Relaxed structures: R-3m LaSb5O12(10-14) on P-4m2 AlGaAs2(100) [zincblende (110)]

1 cell of LaSb5O12(10-14) on 3 of AlGaAs2(100), with [1-210] along [011]; the film is strained by −2.3% and −4.8% in the plane and +2.9% along its normal. The learned potential PET-MAD placed the film on the substrate, for up to three pairs of terminations. DFT then relaxed up to 6 Å on each side of the interface, with the rest of the substrate held and the rest of the film rigid, and the same atoms of each slab alone.

The interface (18 Al, 36 As, 18 Ga, 6 La, 72 O and 30 Sb atoms), relaxed in r2SCAN+rVV10:
180
Lattice="3.9959 5.6719 0 -7.9918 5.6719 0 0 0 60.48" pbc="T T F"
As -2.001 4.082 7.438
As 1.995 4.082 7.438
As -2.001 9.754 7.438
Ga -3.999 5.254 8.13
Ga -0.003 5.254 8.13
Ga -3.999 10.925 8.13
Al -1.998 2.846 9.569
Al 1.998 2.847 9.569
Al -1.998 8.518 9.569
As -0.002 1.431 9.687
As -3.998 7.103 9.687
As -0.002 7.103 9.687
As -1.995 4.216 11.641
As 2.001 4.216 11.641
As -1.995 9.888 11.641
Ga -3.992 5.654 11.685
Ga 0.003 5.654 11.685
Ga -3.992 11.325 11.685
As 0 1.421 13.663
Al -1.998 2.836 13.663
Al 1.998 2.836 13.663
As -3.996 7.093 13.663
As 0 7.093 13.663
Al -1.998 8.508 13.663
Ga 0 0 15.661
As -1.998 4.251 15.661
As 1.998 4.251 15.661
Ga -3.996 5.672 15.661
Ga 0 5.672 15.661
As -1.998 9.923 15.661
As 0 1.421 17.659
Al -1.998 2.836 17.659
Al 1.998 2.836 17.659
As -3.996 7.093 17.659
As 0 7.093 17.659
Al -1.998 8.508 17.659
Ga 0 0 19.657
As -1.998 4.251 19.657
As 1.998 4.251 19.657
Ga -3.996 5.672 19.657
Ga 0 5.672 19.657
As -1.998 9.923 19.657
As 0 1.421 21.655
Al -1.998 2.836 21.655
Al 1.998 2.836 21.655
As -3.996 7.093 21.655
As 0 7.093 21.655
Al -1.998 8.508 21.655
Ga 0 0 23.653
As -1.998 4.251 23.653
As 1.998 4.251 23.653
Ga -3.996 5.672 23.653
Ga 0 5.672 23.653
As -1.998 9.923 23.653
As 0.037 7.137 25.569
Al -5.92 8.453 25.598
As 0.032 1.438 25.656
Al -1.978 2.906 25.724
As -3.925 7.057 25.694
Al -1.952 8.527 25.692
As 2.061 4.331 27.445
Ga -0.055 5.582 27.411
Ga -7.871 5.654 27.629
As -1.923 4.099 27.848
As -5.879 4.222 27.794
Ga -3.828 5.682 27.759
Al 1.853 3.145 29.502
As 0.115 6.783 29.47
As 0.112 1.375 29.676
As -3.996 7.389 29.764
Al -1.542 8.499 29.878
O 1.468 4.308 30.778
Al -2.022 1.733 31.103
O -4.907 3.997 31.154
O -1.986 3.606 31.26
Sb -5.853 5.925 31.294
Sb -0.41 4.984 31.523
O 0.462 7.47 32.15
O -1.161 0.93 32.488
Sb -3.476 3.627 32.668
O -5.55 7.222 32.748
O 0.329 3.346 32.82
O -6.831 4.914 32.755
La 2.631 4.125 32.868
O -3.471 5.52 33.162
O -3.306 8.234 33.594
Sb -0.537 2.083 34.009
O -2.154 3.3 34.124
O -0.725 8.913 34.116
Sb -4.409 6.849 34.337
Sb -2.441 9.718 34.505
O 1.335 4.999 34.899
Sb -0.352 6.04 34.885
O -5.628 8.231 35.06
O -4.123 10.464 35.1
O -5.458 5.536 35.269
O -3.311 6.632 36.011
La -3.551 4.056 36.278
Sb 2.452 4.068 36.261
O -1.137 4.925 36.293
O 0.356 7.199 36.307
O -1.988 8.977 36.316
O -1.528 2.618 37.197
O 1.055 3.386 37.455
O 2.598 5.588 37.451
Sb -2.795 7.776 37.643
O -4.392 8.923 37.641
Sb -0.663 4.131 38.016
Sb 1.337 6.965 38.014
O -4.925 5.01 38.388
Sb -6.524 6.156 38.387
O -2.379 4.88 38.575
O 0.078 8.345 38.577
O 0.208 5.64 38.837
O -0.167 3.326 39.76
Sb -3.768 4.207 39.783
La 2.225 4.207 39.782
O 2.273 6.76 39.758
O -5.808 7.326 39.807
O -3.374 10.76 39.808
O -3.743 8.445 40.736
O -3.614 5.742 40.989
O -1.161 9.212 40.994
Sb -1.014 2.258 41.181
O -2.612 3.405 41.18
Sb -4.874 7.119 41.552
Sb -2.878 9.958 41.554
O 0.851 5.165 41.926
Sb -0.748 6.311 41.925
O 1.858 2.827 42.116
O 3.398 5.034 42.113
O -6.003 5.794 42.376
La -3.986 4.361 43.32
Sb 2.008 4.362 43.321
O -1.594 5.243 43.346
O -3.938 6.914 43.297
O -0.032 7.481 43.346
O -2.383 9.152 43.298
O -1.963 2.928 44.274
O 0.619 3.695 44.532
O 2.163 5.897 44.528
Sb -3.23 8.085 44.719
O -4.828 9.232 44.718
Sb -1.098 4.441 45.092
Sb 0.902 7.274 45.091
O -5.361 5.319 45.465
Sb -6.959 6.465 45.464
O -2.814 5.189 45.652
O -0.357 8.654 45.654
O -0.227 5.949 45.914
O -0.606 3.653 46.846
Sb -4.205 4.518 46.843
O 1.886 7.058 46.81
O -3.789 10.99 46.843
La 1.768 4.527 46.897
O -6.319 7.615 46.954
O -4.205 8.701 47.848
O -1.595 9.498 48.041
O -4.092 6.028 48.086
Sb -1.412 2.53 48.242
O -3.065 3.639 48.242
Sb -3.311 10.228 48.613
Sb -5.377 7.423 48.693
O 2.954 5.298 49.106
O 0.408 5.553 49.09
O 1.392 3.155 49.308
Sb -1.259 6.592 49.372
O -6.439 6.039 49.493
La -4.258 4.578 50.191
O -2.756 9.372 50.341
O -4.45 7.148 50.445
Sb 1.632 4.772 50.469
O -2.236 5.394 50.518
O -0.506 7.769 50.951
O 1.993 6.524 51.294
O 0.04 4.444 51.634
Sb -3.692 8.4 51.746
O -5.209 9.584 51.797
Sb 0.631 7.153 52.493
O -0.005 5.291 52.815

The strained slab of R-3m LaSb5O12(10-14) alone (6 La, 72 O and 30 Sb atoms), relaxed in r2SCAN+rVV10:
108
Lattice="3.9959 5.6719 0 -7.9918 5.6719 0 0 0 35.84" pbc="T T F"
O 1.68 3.749 6.838
O -1.69 3.291 7.455
O -4.05 4.502 7.514
Sb -5.655 5.624 7.541
Sb 0.029 4.194 7.591
O -0.301 5.939 8.014
O -0.697 0.565 8.802
Sb -2.963 3.7 8.883
O -5.095 6.867 8.923
O -2.535 10.171 8.855
La -5.004 9.641 8.977
O 0.555 3.285 9.238
O -2.981 7.938 9.796
O -0.386 8.621 9.963
O -2.786 5.229 10.056
Sb -0.224 1.71 10.257
O -1.937 2.74 10.252
Sb -4.081 6.639 10.637
Sb -2.05 9.392 10.621
O 1.791 4.854 11.093
Sb 0.086 5.863 11.054
O -5.33 8.016 11.245
O -3.707 10.173 11.258
O -5.14 5.236 11.402
La -3.145 3.867 12.438
O -0.746 4.73 12.444
O -3.134 6.435 12.386
O -1.524 8.609 12.365
Sb -5.14 9.547 12.442
O 0.758 7.005 12.509
O -1.124 2.436 13.383
O 1.459 3.203 13.641
O 3.002 5.405 13.637
Sb -2.391 7.593 13.829
O -3.989 8.74 13.827
Sb -0.259 3.949 14.201
Sb 1.741 6.782 14.2
O -4.522 4.827 14.574
Sb -6.12 5.973 14.573
O -1.975 4.697 14.761
O 0.482 8.162 14.763
O 0.612 5.457 15.023
O 0.236 3.143 15.946
O 2.677 6.577 15.944
Sb -3.364 4.024 15.969
La 2.629 4.024 15.968
O -5.405 7.143 15.993
O -2.97 10.578 15.994
O -3.34 8.262 16.922
O -3.21 5.559 17.175
O -0.757 9.03 17.18
Sb -0.611 2.075 17.367
O -2.209 3.223 17.365
Sb -4.471 6.936 17.738
Sb -2.475 9.775 17.74
O 1.254 4.982 18.112
Sb -0.344 6.128 18.111
O -5.73 8.316 18.301
O -4.191 10.523 18.299
O -5.6 5.611 18.561
La -3.582 4.178 19.506
Sb 2.412 4.179 19.507
O -1.19 5.06 19.532
O -3.534 6.731 19.483
O 0.371 7.298 19.532
O -1.979 8.969 19.484
O -1.56 2.745 20.46
O 1.023 3.512 20.718
O 2.566 5.714 20.713
Sb -2.827 7.902 20.905
O -4.424 9.049 20.904
Sb -0.695 4.258 21.278
Sb 1.306 7.091 21.277
Sb -6.556 6.282 21.649
O -4.957 5.136 21.651
O -2.41 5.006 21.837
O 0.046 8.471 21.84
O 0.176 5.766 22.1
O -0.203 3.47 23.032
Sb -3.801 4.335 23.029
O 2.289 6.875 22.996
O -3.385 10.807 23.029
La 2.172 4.344 23.083
O -5.915 7.432 23.14
O -3.802 8.518 24.034
O -1.192 9.316 24.227
O -3.688 5.845 24.272
Sb -1.008 2.347 24.428
O -2.661 3.456 24.428
Sb -2.908 10.045 24.799
Sb -4.973 7.24 24.879
O 3.357 5.115 25.291
O 0.811 5.37 25.276
O 1.796 2.973 25.494
Sb -0.856 6.409 25.558
O -6.035 5.856 25.679
La -3.855 4.395 26.377
O -2.353 9.189 26.526
O -4.047 6.966 26.631
Sb 2.035 4.589 26.655
O -1.832 5.211 26.704
O -0.102 7.587 27.137
O 2.396 6.341 27.48
O 0.443 4.261 27.82
Sb -3.288 8.217 27.932
O -4.806 9.401 27.983
Sb 1.034 6.97 28.679
O 0.398 5.109 29

The interface (18 Al, 36 As, 18 Ga, 6 La, 72 O and 30 Sb atoms), relaxed in r2SCAN+rVV10:
180
Lattice="3.9959 5.6719 0 -7.9918 5.6719 0 0 0 60.48" pbc="T T F"
As -0.009 1.241 7.412
As -4.005 6.913 7.412
As -0.009 6.913 7.412
Al -2.007 2.427 8.069
Al -6.002 8.099 8.069
Al -2.006 8.099 8.069
Ga 0 0.022 9.559
Ga -3.996 5.694 9.559
Ga 0 5.694 9.559
As -5.995 4.26 9.651
As -1.999 4.26 9.651
As 1.997 4.26 9.651
As -0.003 1.405 11.626
As -3.999 7.076 11.626
As -0.003 7.076 11.626
Al -2 2.828 11.651
Al -5.996 8.499 11.651
Al -2 8.499 11.651
Ga 0 0 13.637
As -1.998 4.251 13.637
As 1.998 4.251 13.637
Ga -3.996 5.672 13.637
Ga 0 5.672 13.637
As -1.998 9.923 13.637
As 0 1.421 15.634
Al -1.998 2.836 15.634
Al 1.998 2.836 15.634
As -3.996 7.093 15.634
As 0 7.093 15.634
Al -1.998 8.508 15.634
Ga 0 0 17.632
As -1.998 4.251 17.632
As 1.998 4.251 17.632
Ga -3.996 5.672 17.632
Ga 0 5.672 17.632
As -1.998 9.923 17.632
As 0 1.421 19.63
Al -1.998 2.836 19.63
Al 1.998 2.836 19.63
As -3.996 7.093 19.63
As 0 7.093 19.63
Al -1.998 8.508 19.63
Ga 0 0 21.628
As -1.998 4.251 21.628
As 1.998 4.251 21.628
Ga -3.996 5.672 21.628
Ga 0 5.672 21.628
As -1.998 9.923 21.628
As 0 1.421 23.626
Al -1.998 2.836 23.626
Al 1.998 2.836 23.626
As -3.996 7.093 23.626
As 0 7.093 23.626
Al -1.998 8.508 23.626
As -2.003 4.277 25.615
Ga 0.026 5.653 25.601
As -1.984 9.912 25.605
Ga -3.981 11.318 25.588
As 2.007 4.223 25.654
Ga -4.013 5.709 25.681
As 0.008 1.415 27.585
Al -1.986 2.808 27.568
As -0.023 7.125 27.556
Al -2.023 8.568 27.647
Al 2 2.847 27.704
As -3.997 7.102 27.723
Ga -3.914 10.865 29.102
As -1.916 4.407 29.437
Ga 0.338 5.792 29.537
As 2.043 4.106 29.825
Ga -4.095 5.668 29.768
As -1.979 9.709 29.756
O 0.766 6.899 31.025
O -3.388 6.079 31.485
Sb 0.527 1.754 31.642
Sb -2.753 3.118 31.582
O -5.944 6.283 31.691
O -4.502 3.716 32.12
O -1.283 4.16 32.718
Sb -4.592 5.529 32.908
O -0.447 0.678 32.968
O 1.174 2.936 33.041
La 1.111 5.479 33.068
O -2.76 2.207 33.348
O -4.735 9.721 33.873
O -6.03 4.861 34.14
O -4.509 7.051 34.165
O -3.382 4.857 34.4
Sb -1.894 3.567 34.544
Sb -5.805 8.378 34.73
Sb -3.81 11.195 34.668
O -0.215 6.289 35.103
Sb -1.729 7.583 35.094
O 0.915 4.059 35.332
O 2.442 6.252 35.296
O -6.966 7.044 35.501
La -4.927 5.627 36.449
O -3.323 10.359 36.414
Sb 1.057 5.62 36.503
O -4.931 8.18 36.494
O -0.908 8.726 36.469
O -2.567 6.592 36.566
O -2.919 4.201 37.441
O -0.336 4.969 37.699
O 1.207 7.17 37.694
O 2.208 4.833 37.884
Sb -4.186 9.358 37.886
Sb -4.05 2.876 38.257
Sb -2.054 5.714 38.259
Sb 0.077 2.067 38.63
O -6.317 6.593 38.631
O -5.309 4.255 38.82
O -3.77 6.463 38.818
O -1.183 7.222 39.08
O -3.114 2.67 40.002
O -1.558 4.908 40.003
Sb -5.159 5.79 40.026
La 0.834 5.789 40.025
O -0.769 0.999 40.051
O 0.792 3.237 40.051
O 2.857 4.356 40.979
O -6.548 5.123 41.237
O -5.005 7.325 41.232
Sb -2.406 3.841 41.424
O -4.003 4.988 41.423
Sb -0.274 0.197 41.797
Sb 1.726 3.03 41.796
O -0.541 6.747 42.169
Sb -2.139 7.894 42.168
O 0.467 4.41 42.359
O 2.006 6.617 42.356
O 0.597 1.705 42.619
O -5.329 8.497 43.54
O -3.774 10.735 43.541
La -5.378 5.944 43.563
Sb 0.617 5.944 43.564
O -2.985 6.826 43.589
O -1.424 9.063 43.589
O -3.354 4.51 44.517
O -0.772 5.278 44.775
O 0.771 7.479 44.771
O 1.773 5.143 44.961
Sb -4.622 9.668 44.963
Sb -4.485 3.185 45.334
Sb -2.49 6.023 45.336
Sb -0.359 2.376 45.707
O -6.752 6.902 45.708
O -5.745 4.564 45.897
O -4.205 6.772 45.895
O -1.619 7.532 46.157
O -1.184 1.229 47.086
O -3.501 2.969 47.053
O -1.998 5.236 47.089
Sb -5.596 6.101 47.086
La 0.377 6.109 47.14
O 0.282 3.526 47.197
O 2.395 4.611 48.091
O -6.983 5.409 48.284
O -5.483 7.611 48.329
Sb -2.803 4.112 48.486
O -4.456 5.221 48.485
Sb 1.224 3.333 48.936
Sb 3.289 6.139 48.856
O 1.562 6.88 49.349
O -0.984 7.135 49.333
O 0.001 4.738 49.551
Sb -2.651 8.175 49.615
O 0.162 1.95 49.736
La -5.65 6.161 50.434
O -4.148 10.954 50.584
O 2.15 3.059 50.688
Sb 0.24 6.355 50.712
O -3.627 6.976 50.761
O -1.897 9.352 51.194
O -3.394 2.434 51.537
O -1.352 6.027 51.878
Sb 2.909 4.31 51.99
O 1.391 5.495 52.04
Sb -0.761 8.735 52.736
O -1.397 6.874 53.058
